MnPt10 (C2/m)

MnPt10 was derived from MnPd10 (C2/m; itself a constructed crystal) by replacing Pd by Pt.

VASP relaxed the cell in PBEsol, with PBE PAW potentials (Mn_pv, Pt), a 500 eV cutoff, Gaussian smearing of 0.1 eV. That geometry also served for r2SCAN (VASP). A copy was also relaxed with the machine-learned potential PET-OMat-S.

Computing times, on virtual CPUs of a shared Intel Xeon server
Method | k-points | One run
PBEsol (VASP) | 8×5×8 | not given
r2SCAN (VASP) | 8×5×8 | not given
MS-B86bl (VASP) | 8×5×8 | not given
PET-OMat-S | n/a | under 1 s on 1 CPU
PBEsol+DMFT (w2dynamics) | 10×6×10 | 13 min on 16 CPUs
One run is the wall time to compute the 11-atom cell from scratch, at fixed geometry with those k-points, plus any analysis of its bands, orbitals and charges, which differs between methods. DMFT's k-points and times are for primitive cells, which can have fewer atoms, and one run covers its bands and all the iterations of its loop.

The formation energy's elemental references include antiferromagnetic fcc Mn. The density of states is a broadened average over interpolated bands, and can be 20% or more from the value at the Fermi level itself. The spins were started parallel, and another order may lie lower.

data_MnPt10
_symmetry_space_group_name_H-M 'C2/m'
_symmetry_Int_Tables_number 12
_cell_length_a 14.056
_cell_length_b 3.893
_cell_length_c 6.18
_cell_angle_alpha 90
_cell_angle_beta 105.23
_cell_angle_gamma 90
loop_
_atom_site_label
_atom_site_fract_x
_atom_site_fract_y
_atom_site_fract_z
Mn1 0 0 0
Pt1 0.0897 0 0.4423
Pt2 0.82 0 0.0897
Pt3 0.2762 0 0.3676
Pt4 0.6335 0 0.1745
Pt5 0.4559 0 0.2708

Property | PBEsol | PET-OMat-S | r2SCAN
Formation energy (eV/atom) | −0.117 | −0.140 | n/a
Spin moment per atom (μB) | 0.39 | n/a | 0.48
Volume per atom (Å³) | 14.83 | 15.41 | n/a
Bulk modulus (GPa) | n/a | 212 | n/a
Density of states within 0.4 eV of E_F (states/eV per atom) | 1.22 | n/a | 1.07

It has no band gap in PBEsol, and the states at the Fermi level are mainly Pt d. Dynamical mean-field theory (PBEsol+DMFT in w2dynamics; U = 6 eV and J = 0.76 eV on Mn d) describes the paramagnet at 600 K. Such results depend on U and J. The paramagnet is a metal whose carriers scatter off the localised d electrons of Mn, so no mass enhancement is given. It has unscreened d moments of up to 3.9 μB.

At 0 K, PET-OMat-S finds no imaginary vibration in a supercell of 44 atoms.